Relaxed structures: RaSrBr4

In RaSrBr4, one Sr atom in 4 was replaced by Na, Y or Bi. All runs used one cell of 24 atoms, in which the atoms and the lattice relaxed.

Na substituting for Sr in RaSrBr4 (R-3m), 1 in 4, spin-polarized, relaxed in r2SCAN (VASP):
{"group": "R-3m", "cell": {"a": 10.913, "c": 26.117}, "sites": [["Br", "6c", 0, 0, 0.1294], ["Br", "6c", 0, 0, 0.3813], ["Br", "18h", 0.0013, 0.5006, 0.6204], ["Br", "18h", 0.0091, 0.5045, 0.8686], ["Na", "3b", 0, 0, 0.5], ["Ra", "3a", 0, 0, 0], ["Ra", "9e", 0, 0.5, 0], ["Sr", "9d", 0, 0.5, 0.5]]}

Na substituting for Sr in RaSrBr4 (R-3m), 1 in 4, spin-polarized, relaxed in PBEsol (VASP):
{"group": "R-3m", "cell": {"a": 10.739, "c": 25.789}, "sites": [["Br", "6c", 0, 0, 0.1293], ["Br", "6c", 0, 0, 0.3807], ["Br", "18h", 0.0014, 0.5007, 0.6205], ["Br", "18h", 0.0086, 0.5043, 0.8689], ["Na", "3b", 0, 0, 0.5], ["Ra", "3a", 0, 0, 0], ["Ra", "9e", 0, 0.5, 0], ["Sr", "9d", 0, 0.5, 0.5]]}

Y substituting for Sr in RaSrBr4 (R-3m), 1 in 4, spin-polarized, relaxed in r2SCAN (VASP):
{"group": "R-3m", "cell": {"a": 10.805, "c": 26.194}, "sites": [["Br", "6c", 0, 0, 0.1165], ["Br", "6c", 0, 0, 0.3683], ["Br", "18h", 0.0008, 0.5004, 0.8803], ["Br", "18h", 0.0088, 0.5044, 0.631], ["Ra", "3b", 0, 0, 0.5], ["Ra", "9d", 0, 0.5, 0.5], ["Sr", "9e", 0, 0.5, 0], ["Y", "3a", 0, 0, 0]]}

Y substituting for Sr in RaSrBr4 (R-3m), 1 in 4, spin-polarized, relaxed in PBEsol (VASP):
{"group": "R-3m", "cell": {"a": 10.643, "c": 25.869}, "sites": [["Br", "6c", 0, 0, 0.1153], ["Br", "6c", 0, 0, 0.3681], ["Br", "18h", 0.0014, 0.5007, 0.8803], ["Br", "18h", 0.0123, 0.5062, 0.6312], ["Ra", "3b", 0, 0, 0.5], ["Ra", "9d", 0, 0.5, 0.5], ["Sr", "9e", 0, 0.5, 0], ["Y", "3a", 0, 0, 0]]}

Bi substituting for Sr in RaSrBr4 (R-3m), 1 in 4, spin-polarized, relaxed in r2SCAN (VASP):
{"group": "R-3m", "cell": {"a": 10.959, "c": 25.985}, "sites": [["Bi", "3b", 0, 0, 0.5], ["Br", "6c", 0, 0, 0.1288], ["Br", "6c", 0, 0, 0.3859], ["Br", "18h", 0.0023, 0.5011, 0.3781], ["Br", "18h", 0.008, 0.504, 0.8692], ["Ra", "3a", 0, 0, 0], ["Ra", "9e", 0, 0.5, 0], ["Sr", "9d", 0, 0.5, 0.5]]}

Bi substituting for Sr in RaSrBr4 (R-3m), 1 in 4, spin-polarized, relaxed in PBEsol (VASP):
{"group": "R-3m", "cell": {"a": 10.778, "c": 25.651}, "sites": [["Bi", "3a", 0, 0, 0], ["Br", "6c", 0, 0, 0.1148], ["Br", "6c", 0, 0, 0.3709], ["Br", "18h", 0.0019, 0.501, 0.8782], ["Br", "18h", 0.0061, 0.5031, 0.3694], ["Ra", "3b", 0, 0, 0.5], ["Ra", "9d", 0, 0.5, 0.5], ["Sr", "9e", 0, 0.5, 0]]}
